Relaxed structures from a DFT study of these cases:
- (cyclopentadienyl)tris(dimethylamido)hafnium adsorbed on a full inhibitor layer of 3-hexyne (bound by hexyne → C6H9* + ½ H2; 2.7 per nm²) on bare Cu(111)
- the reaction HfCp(NMe2)3 → C11H22HfN3* + H* (by C-H scission; HfCp(NMe2)3 = (cyclopentadienyl)tris(dimethylamido)hafnium) at a full inhibitor layer of 3-hexyne (bound by hexyne → C6H9* + ½ H2; 2.7 per nm²) on bare Cu(111)
- the reaction HfCp(NMe2)3 → Hf(C5H5)(NMe2)2* + NMe2* (HfCp(NMe2)3 = (cyclopentadienyl)tris(dimethylamido)hafnium) at a full inhibitor layer of 3-hexyne (bound by hexyne → C6H9* + ½ H2; 2.7 per nm²) on bare Cu(111)
- (cyclopentadienyl)tris(dimethylamido)hafnium adsorbed on a full inhibitor layer of 3-hexyne (bound by hexyne → C6H9* + ½ H2; 2.7 per nm²), less one molecule per cell, on bare Cu(111)
- the reaction HfCp(NMe2)3 → C11H22HfN3* + H* (by C-H scission; HfCp(NMe2)3 = (cyclopentadienyl)tris(dimethylamido)hafnium) at a full inhibitor layer of 3-hexyne (bound by hexyne → C6H9* + ½ H2; 2.7 per nm²), less one molecule per cell, on bare Cu(111)
- the reaction HfCp(NMe2)3 → Hf(C5H5)(NMe2)2* + NMe2* (HfCp(NMe2)3 = (cyclopentadienyl)tris(dimethylamido)hafnium) at a full inhibitor layer of 3-hexyne (bound by hexyne → C6H9* + ½ H2; 2.7 per nm²), less one molecule per cell, on bare Cu(111)

They can include metastable forms and reference structures, such as a clean host or a free molecule. Learned potentials proposed many of the starting structures, and made any amorphous part.

A slab (C18Cu108H27), relaxed in r2SCAN+rVV10 with the first 54 atoms held:
153
Lattice="13.0813 0 0 -6.5407 11.3288 0 0 0 25" pbc="T T F"
Cu 2.907 0 6
Cu 7.267 0 6
Cu 11.628 0 6
Cu 0.727 1.259 6
Cu 5.087 1.259 6
Cu 9.448 1.259 6
Cu -1.454 2.518 6
Cu 2.907 2.518 6
Cu 7.267 2.518 6
Cu 0.727 3.776 6
Cu 5.087 3.776 6
Cu 9.448 3.776 6
Cu -1.454 5.035 6
Cu 2.907 5.035 6
Cu 7.267 5.035 6
Cu -3.634 6.294 6
Cu 0.727 6.294 6
Cu 5.087 6.294 6
Cu -1.454 7.553 6
Cu 2.907 7.553 6
Cu 7.267 7.553 6
Cu -3.634 8.811 6
Cu 0.727 8.811 6
Cu 5.087 8.811 6
Cu -5.814 10.07 6
Cu -1.453 10.07 6
Cu 2.907 10.07 6
Cu 1.454 0 8.056
Cu 5.814 0 8.056
Cu 10.174 0 8.056
Cu -0.727 1.259 8.056
Cu 3.634 1.259 8.056
Cu 7.994 1.259 8.056
Cu 1.454 2.518 8.056
Cu 5.814 2.518 8.056
Cu 10.174 2.518 8.056
Cu -0.727 3.776 8.056
Cu 3.634 3.776 8.056
Cu 7.994 3.776 8.056
Cu -2.907 5.035 8.056
Cu 1.454 5.035 8.056
Cu 5.814 5.035 8.056
Cu -0.727 6.294 8.056
Cu 3.634 6.294 8.056
Cu 7.994 6.294 8.056
Cu -2.907 7.553 8.056
Cu 1.454 7.553 8.056
Cu 5.814 7.553 8.056
Cu -5.087 8.811 8.056
Cu -0.727 8.811 8.056
Cu 3.634 8.811 8.056
Cu -2.907 10.07 8.056
Cu 1.454 10.07 8.056
Cu 5.814 10.07 8.056
Cu 4.344 0.001 10.142
Cu 2.171 1.241 10.082
Cu 10.898 1.245 10.08
Cu 6.517 1.264 10.109
Cu 0.013 2.509 10.104
Cu 4.378 2.53 10.122
Cu 8.743 2.51 10.075
Cu 2.182 3.733 10.123
Cu -2.151 3.784 10.108
Cu 6.543 3.766 10.078
Cu 0.004 5.027 10.144
Cu 4.32 5.035 10.125
Cu 8.713 5.017 10.109
Cu -2.159 6.273 10.109
Cu 2.168 6.29 10.082
Cu 6.529 6.27 10.138
Cu 0 7.544 10.109
Cu 4.347 7.52 10.114
Cu 8.692 7.523 10.107
Cu -2.192 8.83 10.107
Cu 2.158 8.821 10.077
Cu 6.533 8.759 10.108
Cu -4.371 10.066 10.109
Cu -0.041 10.082 10.104
Cu 4.349 10.057 10.08
Cu 2.174 11.323 10.08
Cu 6.522 11.292 10.073
Cu 7.309 0.02 12.1
Cu 0.67 1.166 12.099
Cu 9.471 1.244 12.14
Cu 11.626 2.446 12.1
Cu 7.351 2.499 12.098
Cu 9.496 3.742 12.117
Cu 5.125 3.855 12.149
Cu -3.588 6.262 12.102
Cu -1.468 7.59 12.099
Cu 2.86 7.619 12.107
Cu -3.677 8.769 12.099
Cu 5.028 8.83 12.102
Cu 0.711 8.861 12.111
Cu 7.214 10.019 12.116
Cu 2.888 10.085 12.134
Cu 5.063 11.292 12.135
Cu 5.2 1.347 12.228
Cu 2.954 2.42 12.159
Cu 0.747 3.603 12.205
Cu 7.361 4.945 12.166
Cu 2.799 5.027 12.17
Cu 4.944 6.339 12.223
Cu 0.738 6.414 12.172
Cu -3.759 11.268 12.173
Cu -1.442 5.022 12.278
Cu 7.251 7.525 12.261
Cu -1.465 10.084 12.262
C 4.561 0.194 13.746
C 3.556 1.109 13.673
C 0.054 4.703 13.703
C 5.943 5.031 13.659
C 1.357 5.138 13.653
C 6.276 6.346 13.74
C 6.991 7.319 14.407
C -1.448 10.438 14.412
C -1.1 4.778 14.454
H -1.708 3.884 14.568
H 2.908 7.31 14.631
H 6.525 8.286 14.578
H -0.37 10.398 14.554
H 2.733 2.783 14.744
H 4.808 3.554 14.713
C 2.933 1.723 14.92
C 5.681 4.185 14.896
H 3.122 4.879 14.873
H 1.936 1.27 15.004
H 6.518 3.477 14.963
C 2.122 5.311 14.959
H 8.524 5.95 15.002
H -4.056 7.643 15.034
H -0.849 6.816 15.052
H -2.088 8.494 15.082
H -3.352 9.731 15.092
C 8.196 6.967 15.231
C 2.27 6.781 15.349
C -2.292 9.546 15.274
C -1.34 5.909 15.408
H 1.307 7.292 15.369
H -2.402 6.113 15.535
H 1.601 4.763 15.755
H 4.75 1.832 16.113
H 4.8 5.757 16.11
C 3.705 1.536 16.221
C 5.521 4.944 16.207
H 2.726 6.867 16.339
H 7.965 7.028 16.302
H -2.084 9.73 16.335
H -0.926 5.67 16.396
H 3.691 0.497 16.546
H 6.465 5.378 16.533
H 3.258 2.14 17.013
H 5.173 4.269 16.992

A slab (C18Cu108H27), relaxed in r2SCAN+rVV10 with the first 54 atoms held:
153
Lattice="13.0813 0 0 -6.5407 11.3288 0 0 0 25" pbc="T T F"
Cu 2.907 0 6
Cu 7.267 0 6
Cu 11.628 0 6
Cu 0.727 1.259 6
Cu 5.087 1.259 6
Cu 9.448 1.259 6
Cu -1.454 2.518 6
Cu 2.907 2.518 6
Cu 7.267 2.518 6
Cu 0.727 3.776 6
Cu 5.087 3.776 6
Cu 9.448 3.776 6
Cu -1.454 5.035 6
Cu 2.907 5.035 6
Cu 7.267 5.035 6
Cu -3.634 6.294 6
Cu 0.727 6.294 6
Cu 5.087 6.294 6
Cu -1.454 7.553 6
Cu 2.907 7.553 6
Cu 7.267 7.553 6
Cu -3.634 8.811 6
Cu 0.727 8.811 6
Cu 5.087 8.811 6
Cu -5.814 10.07 6
Cu -1.453 10.07 6
Cu 2.907 10.07 6
Cu 1.454 0 8.056
Cu 5.814 0 8.056
Cu 10.174 0 8.056
Cu -0.727 1.259 8.056
Cu 3.634 1.259 8.056
Cu 7.994 1.259 8.056
Cu 1.454 2.518 8.056
Cu 5.814 2.518 8.056
Cu 10.174 2.518 8.056
Cu -0.727 3.776 8.056
Cu 3.634 3.776 8.056
Cu 7.994 3.776 8.056
Cu -2.907 5.035 8.056
Cu 1.454 5.035 8.056
Cu 5.814 5.035 8.056
Cu -0.727 6.294 8.056
Cu 3.634 6.294 8.056
Cu 7.994 6.294 8.056
Cu -2.907 7.553 8.056
Cu 1.454 7.553 8.056
Cu 5.814 7.553 8.056
Cu -5.087 8.811 8.056
Cu -0.727 8.811 8.056
Cu 3.634 8.811 8.056
Cu -2.907 10.07 8.056
Cu 1.454 10.07 8.056
Cu 5.814 10.07 8.056
Cu 4.349 0.01 10.107
Cu 8.683 0.002 10.114
Cu 2.154 1.245 10.067
Cu 10.896 1.248 10.083
Cu 6.522 1.25 10.142
Cu -0.004 2.51 10.086
Cu 4.342 2.503 10.088
Cu 8.697 2.502 10.107
Cu -2.166 3.764 10.075
Cu 2.188 3.788 10.116
Cu 6.541 3.752 10.076
Cu 0.024 5.049 10.116
Cu 4.365 4.999 10.138
Cu 8.732 5.027 10.103
Cu -2.186 6.272 10.101
Cu 2.188 6.292 10.136
Cu 6.517 6.299 10.142
Cu -0.024 7.528 10.146
Cu 4.361 7.543 10.085
Cu 8.72 7.53 10.129
Cu -2.19 8.789 10.076
Cu 2.188 8.793 10.103
Cu 6.544 8.782 10.11
Cu -4.361 10.031 10.104
Cu -0.007 10.077 10.088
Cu 4.354 10.068 10.083
Cu 6.529 11.32 10.082
Cu 2.852 0.005 12.11
Cu 0.695 1.244 12.142
Cu 9.497 1.246 12.114
Cu -1.439 2.493 12.14
Cu 2.841 2.457 12.104
Cu 0.709 3.73 12.119
Cu 9.509 3.729 12.104
Cu -1.426 4.991 12.104
Cu 7.259 5.009 12.063
Cu 0.715 8.841 12.073
Cu 5.103 8.843 12.111
Cu -5.834 10.104 12.099
Cu -1.467 10.067 12.067
Cu 2.914 10.097 12.112
Cu 5.082 11.324 12.135
Cu 4.958 1.232 12.197
Cu 7.388 2.545 12.234
Cu 5.128 3.688 12.154
Cu 2.911 4.888 12.246
Cu 9.451 6.15 12.199
Cu 0.738 6.31 12.246
Cu 5.025 6.281 12.198
Cu -1.502 7.538 12.198
Cu 7.258 7.56 12.229
Cu 2.954 7.661 12.164
Cu -3.612 8.904 12.191
Cu 0.702 11.316 12.25
C -2.955 7.509 13.649
C 5.859 2.469 13.664
C 2.248 6.122 13.692
C 3.601 6.346 13.673
C 8.77 7.439 13.662
C 6.629 1.359 13.759
C 6.903 0.18 14.413
C 1.144 6.48 14.437
C 7.586 7.602 14.357
H 7.037 6.704 14.617
H 0.779 8.61 14.573
H 1.395 11.251 14.639
H 4.671 3.929 14.658
H 0.376 5.748 14.669
H -5.213 9.693 14.786
H -0.775 9.708 14.82
C 5.521 3.29 14.899
H -2.015 5.226 14.88
H 5.328 6.004 14.887
H -1.203 7.611 14.882
H -1.704 11.194 14.909
C 4.338 6.44 15.007
C -2.258 7.376 14.995
H 6.37 3.961 15.08
C 7.278 8.845 15.145
H 6.224 9.123 15.075
C -0.73 10.753 15.125
H 4.513 7.508 15.192
C 1.17 7.79 15.184
H 2.194 8.072 15.436
C -2.409 5.975 15.576
H -2.686 8.119 15.679
H 9.622 5.735 15.752
H 4.339 1.851 16.009
H 3.315 4.789 15.992
H 0.581 7.743 16.103
C 5.214 2.487 16.156
C 3.663 5.798 16.218
H 7.513 8.685 16.206
H -0.567 10.772 16.208
H 6.056 1.857 16.442
H -1.871 5.886 16.523
H 2.801 6.364 16.566
H 5.002 3.165 16.985
H 4.375 5.736 17.044

A slab (C29Cu108H50HfN3), relaxed in r2SCAN+rVV10 with the first 54 atoms held:
191
Lattice="13.0813 0 0 -6.5407 11.3288 0 0 0 27.5" pbc="T T F"
Cu 2.907 0 6
Cu 7.267 0 6
Cu 11.628 0 6
Cu 0.727 1.259 6
Cu 5.087 1.259 6
Cu 9.448 1.259 6
Cu -1.454 2.518 6
Cu 2.907 2.518 6
Cu 7.267 2.518 6
Cu 0.727 3.776 6
Cu 5.087 3.776 6
Cu 9.448 3.776 6
Cu -1.454 5.035 6
Cu 2.907 5.035 6
Cu 7.267 5.035 6
Cu -3.634 6.294 6
Cu 0.727 6.294 6
Cu 5.087 6.294 6
Cu -1.454 7.553 6
Cu 2.907 7.553 6
Cu 7.267 7.553 6
Cu -3.634 8.811 6
Cu 0.727 8.811 6
Cu 5.087 8.811 6
Cu -5.814 10.07 6
Cu -1.453 10.07 6
Cu 2.907 10.07 6
Cu 1.454 0 8.055
Cu 5.814 0 8.055
Cu 10.174 0 8.055
Cu -0.727 1.259 8.055
Cu 3.634 1.259 8.055
Cu 7.994 1.259 8.055
Cu 1.454 2.518 8.055
Cu 5.814 2.518 8.055
Cu 10.174 2.518 8.055
Cu -0.727 3.776 8.055
Cu 3.634 3.776 8.055
Cu 7.994 3.776 8.055
Cu -2.907 5.035 8.055
Cu 1.454 5.035 8.055
Cu 5.814 5.035 8.055
Cu -0.727 6.294 8.055
Cu 3.634 6.294 8.055
Cu 7.994 6.294 8.055
Cu -2.907 7.553 8.055
Cu 1.454 7.553 8.055
Cu 5.814 7.553 8.055
Cu -5.087 8.811 8.055
Cu -0.727 8.811 8.055
Cu 3.634 8.811 8.055
Cu -2.907 10.07 8.055
Cu 1.454 10.07 8.055
Cu 5.814 10.07 8.055
Cu 4.322 0.013 10.129
Cu 8.689 0.018 10.123
Cu 13.075 0.003 10.119
Cu 2.132 1.231 10.091
Cu 10.893 1.25 10.089
Cu 6.53 1.25 10.135
Cu 0.003 2.471 10.146
Cu 4.351 2.505 10.07
Cu 8.709 2.508 10.111
Cu -2.146 3.746 10.081
Cu 2.173 3.793 10.097
Cu 6.54 3.756 10.07
Cu 0.023 5.045 10.1
Cu 4.356 5.004 10.136
Cu 8.742 5.027 10.097
Cu -2.18 6.274 10.102
Cu 2.182 6.296 10.121
Cu 6.503 6.295 10.134
Cu -0.017 7.548 10.12
Cu 4.353 7.543 10.081
Cu 8.707 7.528 10.133
Cu -2.183 8.798 10.058
Cu 2.184 8.804 10.093
Cu 6.543 8.764 10.105
Cu -4.357 10.031 10.099
Cu -0.004 10.096 10.091
Cu 4.361 10.079 10.086
Cu 2.866 2.507 12.012
Cu 7.269 5.014 12.036
Cu 7.216 10.013 12.049
Cu 0.697 3.734 12.115
Cu 9.535 3.747 12.091
Cu -1.414 4.993 12.096
Cu 2.938 7.675 12.139
Cu -3.57 8.843 12.144
Cu 5.089 8.832 12.102
Cu 0.711 8.884 12.074
Cu -1.454 10.082 12.069
Cu 2.906 10.113 12.091
Cu -3.698 11.298 12.143
Cu 11.613 0.013 12.167
Cu 4.994 1.25 12.16
Cu 9.505 1.272 12.159
Cu -1.429 2.476 12.247
Cu 7.371 2.582 12.2
Cu 5.117 3.722 12.162
Cu 2.873 4.919 12.235
Cu 9.483 6.191 12.178
Cu 0.717 6.345 12.203
Cu 5 6.278 12.213
Cu -1.481 7.553 12.152
Cu 7.253 0.025 12.31
Cu 7.228 7.508 12.272
Cu 0.673 1.234 12.486
C 2.223 6.243 13.625
C 6.656 1.493 13.728
C 5.756 2.518 13.682
C 3.586 6.335 13.682
C -3.159 7.661 13.717
C 8.694 7.09 13.778
N 1.898 0.417 13.864
H 2.957 2.212 14.15
H -5.743 9.971 14.206
H 7.005 5.972 14.318
C 1.097 6.673 14.309
C 7.096 0.409 14.466
H 9.839 3.927 14.477
C 7.534 6.908 14.476
H 0.435 8.733 14.505
H 3.719 10.968 14.487
H 8.167 0.301 14.605
C 2.829 1.228 14.617
H 8.209 3.308 14.556
H 4.471 3.934 14.644
H 0.378 5.939 14.634
H -1.256 7.258 14.58
H 3.816 0.756 14.677
C -4.971 10.592 14.682
H 1.212 3.51 14.782
C 5.181 3.161 14.945
C -2.211 7.68 14.898
H 4.747 9.616 14.897
H -4.09 9.956 14.853
H -1.088 4.904 14.952
C 1.087 8.009 15.003
H 2.088 8.447 15.019
H -1.216 10.604 14.959
Hf 11.608 1.893 15.059
C 9.128 3.408 15.14
H 5.192 6.015 15.068
C 4.196 6.45 15.073
H -1.988 8.731 15.115
H 4.346 7.521 15.247
C 4.242 10.493 15.329
H 4.59 2.39 15.444
H 6.206 8.3 15.465
C -0.354 11.06 15.455
H 2.494 1.394 15.648
N 9.653 2.131 15.563
C 0.459 3.401 15.55
H 6.742 4.53 15.633
C -0.737 4.162 15.655
C 7.113 7.729 15.658
H -5.368 10.902 15.657
H -3.07 5.984 15.937
H 7.89 8.431 15.95
N 11.716 0.079 15.96
C 6.116 3.721 16.005
H 8.921 4.073 15.992
H 0.726 7.906 16.032
H 3.478 10.141 16.042
H 0.17 10.284 16.011
H 3.159 4.813 16.077
H 5.794 0.453 16.182
C 3.4 5.866 16.238
C -2.677 6.975 16.166
H 6.773 2.952 16.405
H 2.461 6.389 16.405
H 6.904 7.072 16.511
H 7.986 1.382 16.633
C 0.456 2.474 16.613
H -3.464 7.53 16.676
C 9.04 1.644 16.776
H 1.21 1.737 16.829
C -1.438 3.729 16.8
H 5.515 4.11 16.83
H -1.843 6.858 16.861
H 6.079 9.828 17.019
H 9.558 0.753 17.132
H 10.701 4.115 17.151
H 3.99 5.942 17.155
C 5.674 10.833 17.187
C -0.719 2.671 17.375
H 13.005 0.11 17.625
H 9.08 2.402 17.577
H 4.868 10.729 17.933
H -1.017 2.107 18.246

A slab (C29Cu108H50HfN3), relaxed in r2SCAN+rVV10 with the first 54 atoms held:
191
Lattice="13.0813 0 0 -6.5407 11.3288 0 0 0 27.5" pbc="T T F"
Cu 2.907 0 6
Cu 7.267 0 6
Cu 11.628 0 6
Cu 0.727 1.259 6
Cu 5.087 1.259 6
Cu 9.448 1.259 6
Cu -1.454 2.518 6
Cu 2.907 2.518 6
Cu 7.267 2.518 6
Cu 0.727 3.776 6
Cu 5.087 3.776 6
Cu 9.448 3.776 6
Cu -1.454 5.035 6
Cu 2.907 5.035 6
Cu 7.267 5.035 6
Cu -3.634 6.294 6
Cu 0.727 6.294 6
Cu 5.087 6.294 6
Cu -1.454 7.553 6
Cu 2.907 7.553 6
Cu 7.267 7.553 6
Cu -3.634 8.811 6
Cu 0.727 8.811 6
Cu 5.087 8.811 6
Cu -5.814 10.07 6
Cu -1.453 10.07 6
Cu 2.907 10.07 6
Cu 1.454 0 8.055
Cu 5.814 0 8.055
Cu 10.174 0 8.055
Cu -0.727 1.259 8.055
Cu 3.634 1.259 8.055
Cu 7.994 1.259 8.055
Cu 1.454 2.518 8.055
Cu 5.814 2.518 8.055
Cu 10.174 2.518 8.055
Cu -0.727 3.776 8.055
Cu 3.634 3.776 8.055
Cu 7.994 3.776 8.055
Cu -2.907 5.035 8.055
Cu 1.454 5.035 8.055
Cu 5.814 5.035 8.055
Cu -0.727 6.294 8.055
Cu 3.634 6.294 8.055
Cu 7.994 6.294 8.055
Cu -2.907 7.553 8.055
Cu 1.454 7.553 8.055
Cu 5.814 7.553 8.055
Cu -5.087 8.811 8.055
Cu -0.727 8.811 8.055
Cu 3.634 8.811 8.055
Cu -2.907 10.07 8.055
Cu 1.454 10.07 8.055
Cu 5.814 10.07 8.055
Cu 4.325 0.009 10.124
Cu 8.692 0.024 10.134
Cu 13.074 0.004 10.125
Cu 2.134 1.228 10.09
Cu 6.534 1.248 10.13
Cu 10.893 1.249 10.092
Cu 4.348 2.501 10.054
Cu 8.713 2.506 10.12
Cu -2.149 3.744 10.084
Cu 2.173 3.796 10.086
Cu 6.548 3.757 10.055
Cu 0.018 5.047 10.095
Cu 4.357 5.015 10.12
Cu 8.751 5.025 10.099
Cu -2.18 6.276 10.104
Cu 2.18 6.302 10.12
Cu 6.506 6.296 10.136
Cu 4.354 7.55 10.083
Cu 8.709 7.529 10.137
Cu -0.018 7.55 10.123
Cu -2.184 8.797 10.061
Cu 2.187 8.809 10.096
Cu 6.545 8.766 10.108
Cu -4.354 10.036 10.112
Cu -0.001 10.095 10.091
Cu 4.362 10.083 10.09
Cu -0.002 2.469 10.15
Cu 2.873 2.516 11.996
Cu 7.277 5.006 12.026
Cu 5.003 1.249 12.141
Cu 0.701 3.743 12.095
Cu 5.119 3.728 12.092
Cu 9.527 3.737 12.121
Cu -1.421 4.989 12.095
Cu 2.937 7.678 12.146
Cu 5.091 8.842 12.105
Cu 0.714 8.876 12.076
Cu 7.224 10.02 12.059
Cu -1.452 10.077 12.067
Cu 2.908 10.117 12.098
Cu 11.626 0.022 12.184
Cu 9.514 1.272 12.184
Cu 7.365 2.56 12.19
Cu 2.886 4.921 12.213
Cu 9.481 6.183 12.187
Cu 0.713 6.334 12.198
Cu 5.003 6.289 12.215
Cu -1.486 7.552 12.159
Cu -3.573 8.848 12.159
Cu -3.672 11.313 12.164
Cu 7.254 0.012 12.319
Cu 11.647 2.48 12.266
Cu 7.229 7.508 12.273
Cu 0.704 1.246 12.447
C 5.772 2.562 13.641
C 2.224 6.198 13.613
C 6.539 1.462 13.746
C 3.583 6.349 13.682
C -3.148 7.647 13.724
C 8.692 7.111 13.781
N 1.985 0.557 13.868
H 3.003 2.392 14.125
H -5.63 10.102 14.216
C 1.082 6.569 14.303
H 7.01 5.997 14.354
C 7.011 0.372 14.452
C 7.518 6.951 14.462
H 0.42 8.618 14.477
H 3.514 10.965 14.492
C 2.857 1.429 14.634
H 4.423 3.895 14.612
H 0.389 5.805 14.614
H -1.305 7.115 14.637
H 8.073 0.364 14.674
H 0.981 3.475 14.682
H 9.43 3.99 14.65
C -4.904 10.758 14.715
H 3.845 0.984 14.788
H 7.856 3.262 14.821
C 5.4 3.454 14.817
H 6.093 4.3 14.775
H -1.32 10.554 14.8
H -1.285 4.921 14.918
C -2.223 7.63 14.924
H 4.553 9.621 14.881
C 1.035 7.892 15.016
H -4.021 10.147 14.965
Hf 11.359 1.909 15.058
H 5.184 6.11 15.094
C 4.163 6.477 15.087
H 2.033 8.329 15.101
H -1.913 8.662 15.112
C 8.804 3.404 15.34
H 4.242 7.552 15.286
H 6.167 8.394 15.329
C 4.057 10.496 15.325
C -0.444 10.914 15.349
C 0.25 3.388 15.473
H 2.448 1.651 15.626
C -0.931 4.17 15.611
C 7.067 7.837 15.586
N 9.429 2.141 15.672
H -5.369 11.09 15.653
H 0.067 10.061 15.787
N 11.546 0.088 15.926
H 7.838 8.555 15.854
H 3.143 4.778 16.008
H -3.238 6.047 16.009
H 0.607 7.782 16.019
H 3.313 10.146 16.059
H 5.732 0.207 16.174
C 5.427 2.882 16.228
H 8.618 4.02 16.236
C 3.384 5.82 16.226
C -2.771 7.013 16.205
H 4.638 2.151 16.391
H 6.383 2.411 16.447
H 2.445 6.328 16.435
C 0.265 2.466 16.538
H 6.834 7.234 16.471
H 1.011 1.712 16.723
H -3.52 7.652 16.674
H 7.869 1.249 16.8
C -1.601 3.753 16.78
C 8.908 1.583 16.9
H 5.283 3.691 16.947
H -1.962 6.86 16.923
H 5.995 9.85 16.928
H 3.983 5.844 17.141
C 5.557 10.834 17.127
H 9.5 0.724 17.215
H 10.555 4.155 17.159
C -0.882 2.684 17.337
H 12.873 0.132 17.562
H 8.931 2.326 17.716
H 4.773 10.684 17.887
H -1.163 2.124 18.217

A slab (C18Cu108H27), relaxed in r2SCAN+rVV10 with the first 54 atoms held:
153
Lattice="13.0813 0 0 -6.5407 11.3288 0 0 0 25" pbc="T T F"
Cu 2.907 0 6
Cu 7.267 0 6
Cu 11.628 0 6
Cu 0.727 1.259 6
Cu 5.087 1.259 6
Cu 9.448 1.259 6
Cu -1.454 2.518 6
Cu 2.907 2.518 6
Cu 7.267 2.518 6
Cu 0.727 3.776 6
Cu 5.087 3.776 6
Cu 9.448 3.776 6
Cu -1.454 5.035 6
Cu 2.907 5.035 6
Cu 7.267 5.035 6
Cu -3.634 6.294 6
Cu 0.727 6.294 6
Cu 5.087 6.294 6
Cu -1.454 7.553 6
Cu 2.907 7.553 6
Cu 7.267 7.553 6
Cu -3.634 8.811 6
Cu 0.727 8.811 6
Cu 5.087 8.811 6
Cu -5.814 10.07 6
Cu -1.453 10.07 6
Cu 2.907 10.07 6
Cu 1.454 0 8.056
Cu 5.814 0 8.056
Cu 10.174 0 8.056
Cu -0.727 1.259 8.056
Cu 3.634 1.259 8.056
Cu 7.994 1.259 8.056
Cu 1.454 2.518 8.056
Cu 5.814 2.518 8.056
Cu 10.174 2.518 8.056
Cu -0.727 3.776 8.056
Cu 3.634 3.776 8.056
Cu 7.994 3.776 8.056
Cu -2.907 5.035 8.056
Cu 1.454 5.035 8.056
Cu 5.814 5.035 8.056
Cu -0.727 6.294 8.056
Cu 3.634 6.294 8.056
Cu 7.994 6.294 8.056
Cu -2.907 7.553 8.056
Cu 1.454 7.553 8.056
Cu 5.814 7.553 8.056
Cu -5.087 8.811 8.056
Cu -0.727 8.811 8.056
Cu 3.634 8.811 8.056
Cu -2.907 10.07 8.056
Cu 1.454 10.07 8.056
Cu 5.814 10.07 8.056
Cu 4.355 0.006 10.117
Cu 8.684 0.002 10.115
Cu 2.157 1.238 10.067
Cu 10.896 1.249 10.08
Cu -0.005 2.506 10.081
Cu 4.344 2.497 10.087
Cu 8.7 2.506 10.102
Cu -2.166 3.764 10.073
Cu 2.188 3.781 10.107
Cu 6.542 3.755 10.069
Cu 0.02 5.046 10.109
Cu 4.367 4.998 10.126
Cu 8.732 5.032 10.105
Cu -2.186 6.278 10.105
Cu 2.184 6.29 10.131
Cu 6.515 6.305 10.133
Cu 4.354 7.545 10.084
Cu 8.72 7.533 10.131
Cu -2.187 8.791 10.085
Cu 2.18 8.793 10.11
Cu 6.539 8.787 10.104
Cu -4.356 10.028 10.108
Cu -0.003 10.083 10.105
Cu 4.348 10.069 10.082
Cu 6.529 11.318 10.08
Cu 6.526 1.246 10.153
Cu -0.026 7.53 10.16
Cu 0.697 1.24 12.138
Cu 9.501 1.257 12.103
Cu 2.845 2.444 12.101
Cu -1.438 2.495 12.14
Cu 0.712 3.718 12.106
Cu 5.127 3.681 12.136
Cu 9.508 3.739 12.106
Cu -1.432 4.988 12.1
Cu 7.248 5.024 12.055
Cu 0.709 8.842 12.097
Cu 5.09 8.846 12.104
Cu -5.835 10.107 12.094
Cu -1.458 10.067 12.093
Cu 2.911 10.095 12.118
Cu -3.681 11.326 12.117
Cu 5.08 11.326 12.131
Cu 4.969 1.222 12.221
Cu 7.382 2.567 12.208
Cu 2.927 4.873 12.211
Cu 9.44 6.161 12.203
Cu 0.733 6.286 12.23
Cu 5.021 6.286 12.189
Cu -1.515 7.538 12.221
Cu 7.244 7.572 12.215
Cu 2.938 7.656 12.172
Cu -3.613 8.896 12.21
Cu 0.727 11.325 12.295
C 5.833 2.453 13.667
C 2.246 6.038 13.682
C 3.577 6.346 13.663
C -2.989 7.453 13.695
C 8.742 7.51 13.679
C 6.728 1.443 13.777
C 7.524 7.65 14.323
C 1.083 6.262 14.386
C 7.236 0.368 14.466
H 8.314 0.309 14.599
H 4.516 3.828 14.629
H 0.419 5.429 14.6
H 7.014 6.736 14.604
H 0.139 8.169 14.674
H -5.344 9.754 14.724
H -1.398 6.649 14.848
C 5.44 3.297 14.87
H 5.306 6.01 14.874
H 6.212 4.065 14.995
C 4.326 6.473 14.985
C -2.305 7.22 15.035
H 6.1 9.149 14.974
H -1.172 10.75 14.971
C 0.906 7.549 15.139
H 4.524 7.542 15.124
H 1.834 8.125 15.131
C 7.158 8.898 15.079
H -1.986 8.194 15.424
C -0.156 10.846 15.364
H 0.273 9.857 15.479
H 9.572 5.534 15.659
H 4.538 1.723 16.057
H 3.302 4.881 16.062
C -3.144 6.479 16.07
H 7.365 8.763 16.149
C 5.266 2.527 16.172
C 3.647 5.903 16.227
H 0.601 7.372 16.176
H -4.004 7.063 16.397
H -0.22 11.289 16.362
H 6.211 2.099 16.502
H 2.785 6.494 16.532
H -2.536 6.254 16.949
H 4.909 3.199 16.955
H 4.354 5.893 17.06
